Relaxed point defects in Ag2GeSe2S (Cmc21)

Each is one defect in a periodic cell, named by the atoms that it adds and removes. Nearby atoms may have rearranged, and its site needn't be the most stable one. Unless it was free, the lattice is the bulk crystal's, which may come from another functional.

Ag in place of one S atom (Ag17Ge8S7Se16, charge -3), loosely relaxed in r2SCAN:
48
Lattice="0 7.2306 -6.593 0 7.2306 6.593 12.2909 0 0" pbc="T T T"
Se 10.467 8.525 -4.626
S 6.183 8.206 -4.276
S 0.127 4.773 -4.151
Se 1.957 8.62 -4.163
Se 4.231 4.913 -4.082
Se 8.105 4.96 -4.035
Ge 6.145 6.036 -3.383
Ag 10.397 6.289 -3.374
Ag 8.344 9.496 -3.4
Ge 12.222 9.606 -3.406
Ag 2.072 6.187 -3.189
Ag 4.302 9.595 -3.248
Ag 10.893 10.153 -1.383
S 0.35 2.852 -1.063
S 6.054 6.282 -1.126
Se 10.217 5.787 -0.794
Se 8.497 9.366 -0.78
Se 1.999 12.97 -0.802
Ag 10.687 1.099 -0.686
Se 3.649 9.438 -0.716
Se 4.148 2.235 -0.573
Se 8.068 2.266 -0.647
Se 1.834 6.358 -0.582
Se 10.61 12.891 -0.58
Ge 5.926 8.698 -0.254
Ge 0.012 4.958 -0.159
Ag 4.373 11.894 -0.166
Ag 1.664 0.928 -0.099
Ge 6.13 1.128 -0.056
Ag 4.157 4.926 -0.071
Ag 0.991 9.011 -0.111
Ag 8.106 11.868 -0.088
Ag 7.745 4.849 0.071
Ge 0.278 11.552 0.072
Ag 10.483 8.02 0.499
S 12.281 4.583 2.078
S 6.081 8.16 2.301
Se 1.944 8.627 2.533
Se 4.223 4.95 2.615
Se 8.121 4.979 2.669
Se 10.387 8.757 2.977
Ag 1.714 6.041 3.194
Ge 6.149 6.12 3.243
Ag 7.713 9.717 3.348
Ge 0.152 9.898 3.259
Ag 10.599 6.006 3.377
Ag 4.312 9.62 3.406
S 6.234 6.197 5.642

Ag in place of one S atom (Ag17Ge8S7Se16, charge -2, atomic moments summing to 0.7 μB), loosely relaxed in r2SCAN:
48
Lattice="0 7.2306 -6.593 0 7.2306 6.593 12.2909 0 0" pbc="T T T"
Se 10.375 8.467 -4.617
S 6.151 8.2 -4.316
S 0.175 4.719 -4.135
Se 4.186 4.933 -4.062
Se 1.868 8.64 -4.084
Se 8.108 4.954 -4.048
Ag 8.295 9.546 -3.466
Ge 6.139 6.026 -3.441
Ag 10.473 6.197 -3.393
Ag 4.241 9.629 -3.354
Ge 12.093 9.599 -3.402
Ag 2.008 6.195 -3.161
Ag 10.64 10.38 -1.521
S 6.095 6.195 -1.137
S 0.304 2.82 -1.022
Se 10.257 5.877 -0.804
Se 8.223 9.402 -0.788
Se 1.965 12.93 -0.795
Ag 10.647 1.117 -0.669
Se 8.08 2.273 -0.692
Se 3.941 9.434 -0.745
Se 4.134 2.221 -0.571
Se 1.862 6.338 -0.529
Se 10.635 12.875 -0.464
Ge 6.03 8.416 -0.171
Ge 6.137 1.135 -0.081
Ag 4.162 4.885 -0.08
Ge 0.006 4.964 -0.125
Ag 4.333 11.961 -0.145
Ag 8.113 11.96 -0.105
Ag 1.695 0.891 -0.036
Ag 1.205 8.984 -0.035
Ag 7.874 4.83 0.077
Ge 0.316 11.44 0.101
Ag 10.547 8.24 0.268
S 12.178 4.585 2.106
S 6.096 8.174 2.345
Se 4.202 4.98 2.606
Se 1.986 8.58 2.605
Se 8.164 5.02 2.692
Se 10.434 8.742 2.826
Ag 1.632 6.003 3.219
Ge 6.153 6.092 3.237
Ag 7.819 9.695 3.283
Ge 0.174 9.856 3.291
Ag 4.329 9.664 3.401
Ag 10.642 6.109 3.522
S 6.216 6.218 5.627

Ag in place of one Se atom (Ag17Ge8S8Se15, charge +1), relaxed in r2SCAN:
48
Lattice="0 7.2306 -6.593 0 7.2306 6.593 12.2909 0 0" pbc="T T T"
S 6.176 8.234 -4.384
Se 4.267 5.02 -4.272
Se 8.145 4.996 -4.04
Se 10.405 8.661 -3.94
Ge 6.188 6.101 -3.503
Ge 0.238 9.525 -3.445
Ag 10.457 6.166 -3.263
Ag 7.971 9.757 -3.35
Ag 1.994 5.543 -3.189
Ag 4.861 9.95 -3.097
Ag 2.332 8.368 -2.521
S 6.131 6.189 -1.124
S 12.26 2.668 -1.019
S 12.028 9.937 -1.02
Se 8.1 2.243 -0.719
Se 4.16 2.305 -0.701
Se 10.291 5.849 -0.661
Se 1.965 5.957 -0.659
Se 4.041 9.325 -0.669
Se 8.035 9.468 -0.736
Se 10.3 13.182 -0.688
Ag 1.846 1.074 -0.611
Se 1.957 12.99 -0.577
Ag 4.436 11.892 -0.337
Ge 6.129 1.173 -0.156
Ge 6.12 8.288 -0.184
Ge 12.27 4.79 -0.082
Ag 7.93 12.021 -0.069
Ge 12.196 11.992 -0.076
Ag 7.882 4.74 0.001
Ag 10.507 1.202 0.08
Ag 4.396 4.802 0.064
Ag 10.402 8.349 0.106
Ag 1.251 8.389 0.175
S 0.092 4.537 2.213
S 6.103 8.254 2.183
S 12.208 11.874 2.301
Se 4.133 5.053 2.646
Se 8.131 5.065 2.591
Se 10.262 8.6 2.704
Se 1.918 8.659 2.668
Ge 6.144 6.144 3.117
Ge 12.207 9.75 3.205
Ag 10.647 6.022 3.286
Ag 7.848 9.74 3.283
Ag 4.366 9.803 3.262
Ag 1.637 6.141 3.418
S 6.174 6.302 5.478

Ag in place of one Se atom (Ag17Ge8S8Se15, charge -1), loosely relaxed in r2SCAN:
48
Lattice="0 7.2306 -6.593 0 7.2306 6.593 12.2909 0 0" pbc="T T T"
S 6.547 8.143 -4.288
Se 4.18 5.081 -4.105
Se 10.465 8.629 -4.008
Se 8.148 4.847 -3.782
Ag 5.218 10.125 -3.692
Ag 8.285 10.224 -3.684
Ag 2.681 8.665 -3.542
Ge 0.282 9.567 -3.542
Ge 6.194 6.036 -3.366
Ag 1.876 5.766 -3.143
Ag 10.43 6.186 -3.107
Se 3.944 9.332 -1.277
S 6.14 6.257 -1.073
Se 8.084 9.464 -1.087
S 12.218 9.843 -1.055
Se 7.977 2.045 -0.869
S 0 2.611 -0.949
Se 10.266 13.042 -0.656
Se 1.976 5.865 -0.574
Se 1.839 13.142 -0.558
S 6.129 13.161 -0.584
Se 4.217 2.128 -0.472
Se 10.233 5.762 -0.522
Ge 6.032 8.509 -0.452
Ag 4.049 11.722 -0.199
Ge 12.202 11.921 -0.067
Ge 6.17 0.828 0.033
Ag 10.362 1.153 -0.041
Ge 12.265 4.764 -0.034
Ag 10.345 8.39 -0.014
Ag 1.674 8.444 0.101
Ag 1.86 1.199 0.201
Ag 7.715 4.393 0.184
Ag 4.527 4.724 0.197
Ag 8.079 11.734 0.196
S 5.777 8.548 1.749
S 12.272 4.565 2.288
S 12.193 11.862 2.339
Se 7.93 5.488 2.516
Se 4.186 5.194 2.736
Se 1.945 8.636 2.701
Se 10.288 8.601 2.654
Ag 7.649 9.477 3.081
Ge 12.239 9.715 3.235
Ag 10.411 5.977 3.285
Ag 1.735 6.057 3.359
Ge 5.993 6.679 3.495
Ag 4.31 9.82 3.488

Ge in place of one S atom (Ag16Ge9S7Se16, charge -2), relaxed in r2SCAN:
48
Lattice="0 7.2306 -6.593 0 7.2306 6.593 12.2909 0 0" pbc="T T T"
S 6.143 8.252 -4.325
Se 1.942 8.632 -4.163
Se 10.348 8.65 -4.155
Se 4.188 5.028 -4.067
Se 8.113 5.021 -4.053
Ge 6.15 6.103 -3.43
Ag 1.797 6.176 -3.337
Ag 10.494 6.191 -3.33
Ge 0.007 9.705 -3.335
Ag 4.273 9.663 -3.279
Ag 8.01 9.667 -3.275
S 0.005 2.69 -1.11
S 6.161 6.34 -1.131
Ge 0.022 9.587 -0.902
Se 4.209 2.235 -0.688
Se 8.106 2.218 -0.691
Se 2.02 5.77 -0.741
Se 10.27 5.759 -0.729
Se 3.891 9.422 -0.69
Se 8.371 9.426 -0.69
Se 1.945 13.136 -0.705
Se 10.385 13.127 -0.696
Ge 6.133 8.615 -0.257
Ge 0.003 4.769 -0.154
Ge 6.153 1.114 -0.105
Ag 1.723 1.187 -0.143
Ag 10.595 1.175 -0.124
Ge 0.025 11.882 -0.148
Ag 4.293 11.935 -0.124
Ag 8.037 11.949 -0.112
Ag 4.504 4.773 -0.001
Ag 7.785 4.751 0.005
Ag 10.546 8.209 0.14
Ag 1.741 8.196 0.201
S 12.285 4.582 2.16
S 6.141 8.215 2.214
S 12.289 11.889 2.272
Se 4.194 5.006 2.604
Se 8.103 5.006 2.61
Se 10.295 8.635 2.723
Se 1.999 8.626 2.765
Ge 12.289 9.767 3.136
Ge 6.147 6.146 3.181
Ag 1.716 6.019 3.277
Ag 10.573 6.04 3.284
Ag 4.479 9.771 3.295
Ag 7.815 9.763 3.299
S 6.164 6.208 5.577

Ge in place of one S atom (Ag16Ge9S7Se16, charge -1, atomic moments summing to 0.6 μB), relaxed in r2SCAN:
48
Lattice="0 7.2306 -6.593 0 7.2306 6.593 12.2909 0 0" pbc="T T T"
S 6.14 8.26 -4.356
Se 4.182 5.042 -4.055
Se 1.938 8.65 -4.14
Se 10.346 8.663 -4.139
Se 8.119 5.031 -4.029
Ge 6.15 6.121 -3.473
Ag 4.262 9.683 -3.35
Ag 8.012 9.692 -3.356
Ag 1.808 6.192 -3.336
Ag 10.492 6.201 -3.343
Ge 0.001 9.723 -3.31
S 0.012 2.667 -1.086
S 6.157 6.263 -1.1
Ge 0.011 9.51 -0.858
Se 2.026 5.744 -0.752
Se 10.281 5.75 -0.752
Se 4.183 2.23 -0.699
Se 8.118 2.23 -0.7
Se 4.142 9.45 -0.714
Se 8.142 9.462 -0.723
Se 1.936 13.055 -0.709
Se 10.373 13.074 -0.689
Ge 6.146 8.398 -0.176
Ag 1.735 1.113 -0.129
Ge 6.151 1.138 -0.137
Ag 10.576 1.131 -0.123
Ge 0.007 4.763 -0.132
Ge 0.006 11.83 -0.107
Ag 4.323 11.994 -0.1
Ag 7.997 12.008 -0.073
Ag 4.475 4.738 0.037
Ag 7.838 4.745 0.035
Ag 1.918 8.19 0.138
Ag 10.363 8.202 0.112
S 12.285 4.603 2.175
S 6.137 8.229 2.205
S 0.003 11.915 2.297
Se 4.165 5.032 2.624
Se 8.138 5.034 2.627
Se 1.996 8.672 2.712
Se 10.304 8.675 2.693
Ge 6.15 6.111 3.156
Ge 0.002 9.8 3.163
Ag 1.681 6.102 3.283
Ag 10.613 6.107 3.302
Ag 4.46 9.788 3.301
Ag 7.829 9.769 3.303
S 6.163 6.245 5.536

Ge in place of one Se atom (Ag16Ge9S8Se15, charge -2), loosely relaxed in r2SCAN:
48
Lattice="0 7.2306 -6.593 0 7.2306 6.593 12.2909 0 0" pbc="T T T"
S 6.313 8.185 -4.346
Se 10.263 8.722 -4.085
Se 4.214 4.965 -4.037
Se 8.153 4.948 -3.914
Ge 2.297 8.343 -3.917
Ge 0.228 9.412 -3.949
Ge 6.172 6.052 -3.433
Ag 10.519 6.265 -3.356
Ag 4.353 9.626 -3.448
Ag 1.731 6.041 -3.237
Ag 7.914 9.808 -3.215
S 12.224 2.723 -1.139
S 6.109 6.263 -1.061
S 0.113 9.986 -1.046
Se 8.082 2.257 -0.77
Se 4.182 9.52 -0.769
Se 10.352 5.984 -0.732
Se 8.183 9.405 -0.652
Se 10.354 13.082 -0.673
Se 1.863 13.253 -0.717
Se 4.13 2.126 -0.587
Se 2.027 5.844 -0.64
Ge 6.129 8.432 -0.154
Ge 6.165 1.11 -0.125
Ag 10.474 1.171 -0.09
Ag 7.991 4.809 -0.079
Ge 12.288 4.833 -0.134
Ge 0.025 11.945 -0.054
Ag 4.158 12.106 -0.119
Ag 4.413 4.688 0.043
Ag 1.74 8.407 0
Ag 10.804 8.478 -0.002
Ag 8.036 11.961 0.032
Ag 1.347 1.228 0.324
S 12.249 4.53 2.125
S 5.996 8.228 2.205
S 12.253 11.882 2.304
Se 8.12 5.046 2.567
Se 10.288 8.536 2.596
Se 4.167 4.961 2.676
Se 1.931 8.606 2.651
Ge 12.227 9.723 3.128
Ag 1.643 6.016 3.236
Ge 6.135 6.103 3.183
Ag 7.855 9.598 3.182
Ag 10.594 5.997 3.315
Ag 4.329 9.723 3.443
S 6.203 6.203 5.599

Ge in place of one Se atom (Ag16Ge9S8Se15, charge -1, atomic moments summing to 0.6 μB), loosely relaxed in r2SCAN:
48
Lattice="0 7.2306 -6.593 0 7.2306 6.593 12.2909 0 0" pbc="T T T"
S 6.261 8.205 -4.334
Se 4.286 4.909 -4.068
Se 10.295 8.725 -4.058
Se 8.166 4.988 -3.994
Ge 2.351 8.464 -3.921
Ge 0.218 9.509 -3.869
Ag 1.933 5.999 -3.393
Ge 6.198 6.078 -3.433
Ag 10.514 6.236 -3.362
Ag 4.489 9.732 -3.282
Ag 7.911 9.793 -3.191
S 12.284 2.686 -1.112
S 6.107 6.239 -1.062
S 0.014 9.934 -1.079
Se 1.973 5.926 -0.774
Se 8.068 2.245 -0.719
Se 10.305 5.93 -0.743
Se 4.157 9.45 -0.676
Se 10.331 13.088 -0.729
Se 1.887 13.161 -0.726
Se 8.153 9.401 -0.623
Se 4.061 2.13 -0.521
Ge 12.278 4.824 -0.215
Ge 6.118 1.136 -0.121
Ag 10.514 1.146 -0.061
Ge 6.133 8.383 -0.115
Ge 12.275 11.92 -0.105
Ag 4.248 12.018 -0.138
Ag 4.333 4.711 -0.026
Ag 7.926 4.783 -0.025
Ag 1.642 8.428 0.031
Ag 10.739 8.404 0.043
Ag 7.97 11.974 -0.05
Ag 1.267 1.019 0.387
S 0.035 4.544 2.067
S 6.06 8.244 2.265
S 12.272 11.894 2.268
Se 4.166 5.011 2.615
Se 8.121 5.042 2.601
Se 1.945 8.633 2.632
Se 10.304 8.591 2.625
Ge 12.254 9.749 3.15
Ag 10.637 6.023 3.246
Ge 6.137 6.117 3.166
Ag 1.65 6.083 3.257
Ag 7.884 9.701 3.259
Ag 4.316 9.686 3.498
S 6.148 6.235 5.546

Ge in place of one Ag atom (Ag15Ge9S8Se16, charge +3), loosely relaxed in r2SCAN:
48
Lattice="0 7.2306 -6.593 0 7.2306 6.593 12.2909 0 0" pbc="T T T"
S 6.13 8.175 -4.344
Se 1.965 8.658 -4.1
Se 8.137 4.999 -3.978
Se 10.282 8.632 -3.974
Se 4.142 5.001 -3.941
Ge 12.179 9.825 -3.452
Ge 6.152 6.045 -3.407
Ag 1.731 6.111 -3.363
Ag 10.517 6.105 -3.267
Ag 7.841 9.711 -3.268
Ag 4.505 9.708 -3.233
S 0.091 9.984 -1.115
S 6.124 6.208 -1.049
S 0.192 2.485 -0.884
Se 1.986 5.818 -0.774
Se 4.074 2.184 -0.744
Se 7.971 2.243 -0.716
Se 10.351 5.712 -0.681
Se 4.155 9.441 -0.692
Se 8.138 9.386 -0.694
Se 10.231 13.137 -0.698
Se 1.983 13.348 -0.627
Ag 1.744 8.332 -0.159
Ge 6.137 0.976 -0.065
Ge 6.143 8.329 -0.135
Ag 10.578 8.317 -0.077
Ge 12.196 12.109 -0.116
Ag 10.441 1.219 -0.013
Ge 0.065 4.758 -0.028
Ag 4.309 4.778 -0.017
Ag 7.883 4.772 0.035
Ag 7.86 11.894 0.028
Ge 1.949 1.244 0.066
Ag 4.505 11.898 0.101
S 6.148 8.18 2.228
S 12.272 11.839 2.207
S 0.041 4.716 2.321
Se 2.027 8.606 2.458
Se 4.168 4.948 2.593
Se 8.126 4.975 2.626
Se 10.305 8.669 2.565
Ge 0.049 9.639 2.977
Ge 6.144 6.058 3.129
Ag 4.376 9.696 3.156
Ag 1.919 6.161 3.313
Ag 10.444 6.168 3.286
Ag 7.835 9.727 3.279
S 6.124 6.168 5.522

Ge in place of one Ag atom (Ag15Ge9S8Se16, charge +1), loosely relaxed in r2SCAN:
48
Lattice="0 7.2306 -6.593 0 7.2306 6.593 12.2909 0 0" pbc="T T T"
S 6.127 8.173 -4.337
Se 2.012 8.657 -4.127
Se 8.139 4.992 -3.963
Se 10.326 8.65 -4.034
Se 4.18 4.964 -3.93
Ge 12.288 9.769 -3.531
Ag 1.748 6.142 -3.399
Ge 6.157 6.057 -3.388
Ag 10.522 6.132 -3.251
Ag 4.463 9.75 -3.259
Ag 7.877 9.711 -3.332
S 12.088 2.816 -1.135
S 0.068 9.867 -1.149
S 6.119 6.183 -1.025
Se 1.921 5.905 -0.783
Se 8.061 2.193 -0.669
Se 4.154 9.395 -0.683
Se 8.087 9.437 -0.732
Se 10.384 13.096 -0.737
Se 4.089 2.121 -0.642
Se 10.22 5.978 -0.645
Se 2.169 12.863 -0.607
Ge 12.211 4.895 -0.181
Ge 0.036 11.96 -0.168
Ge 1.762 0.952 -0.119
Ge 6.128 1.046 -0.09
Ge 6.137 8.317 -0.133
Ag 10.552 8.495 -0.078
Ag 10.576 1.14 -0.027
Ag 4.246 4.745 -0.024
Ag 7.885 4.714 0.024
Ag 7.952 11.955 0.023
Ag 1.723 8.369 0.078
Ag 4.743 11.793 0.151
S 0.043 4.677 2.205
S 6.14 8.215 2.241
S 12.245 11.88 2.191
Se 10.291 8.663 2.533
Se 4.16 5.012 2.595
Se 8.134 5.007 2.622
Se 1.923 8.656 2.675
Ge 6.149 6.087 3.136
Ge 12.224 9.785 3.14
Ag 10.55 6.156 3.247
Ag 4.36 9.657 3.331
Ag 7.904 9.702 3.315
Ag 1.787 6.162 3.427
S 6.189 6.203 5.525

Ge in place of one Ag atom (Ag15Ge9S8Se16, charge +2, atomic moments summing to 0.7 μB), loosely relaxed in r2SCAN:
48
Lattice="0 7.2306 -6.593 0 7.2306 6.593 12.2909 0 0" pbc="T T T"
S 6.128 8.189 -4.354
Se 2.002 8.672 -4.075
Se 8.128 4.998 -3.984
Se 10.303 8.638 -4.024
Se 4.16 4.994 -3.945
Ge 12.239 9.782 -3.49
Ag 1.734 6.14 -3.378
Ge 6.152 6.069 -3.409
Ag 10.505 6.126 -3.269
Ag 7.859 9.72 -3.305
Ag 4.495 9.765 -3.249
S 12.282 2.679 -1.062
S 0.036 9.873 -1.12
S 6.131 6.198 -1.048
Se 1.951 5.87 -0.772
Se 4.148 2.176 -0.685
Se 8.07 2.206 -0.704
Se 10.268 5.856 -0.676
Se 4.154 9.411 -0.698
Se 8.109 9.42 -0.72
Se 10.326 13.108 -0.695
Se 2.069 12.989 -0.629
Ge 6.164 1.034 -0.095
Ge 12.271 4.827 -0.131
Ge 6.141 8.322 -0.139
Ge 12.263 11.978 -0.132
Ge 1.897 1.082 -0.028
Ag 10.545 1.179 -0.03
Ag 7.869 4.716 0.032
Ag 4.297 4.768 -0.021
Ag 1.727 8.357 -0.003
Ag 10.524 8.389 -0.036
Ag 7.914 11.936 0.007
Ag 4.577 11.857 0.101
S 0.025 4.681 2.242
S 6.139 8.215 2.229
S 12.253 11.856 2.219
Se 4.16 5.008 2.586
Se 8.131 5.001 2.617
Se 1.964 8.635 2.596
Se 10.297 8.652 2.577
Ge 6.147 6.089 3.13
Ge 12.274 9.724 3.118
Ag 10.516 6.147 3.289
Ag 4.356 9.689 3.262
Ag 7.872 9.72 3.291
Ag 1.807 6.157 3.367
S 6.159 6.194 5.522
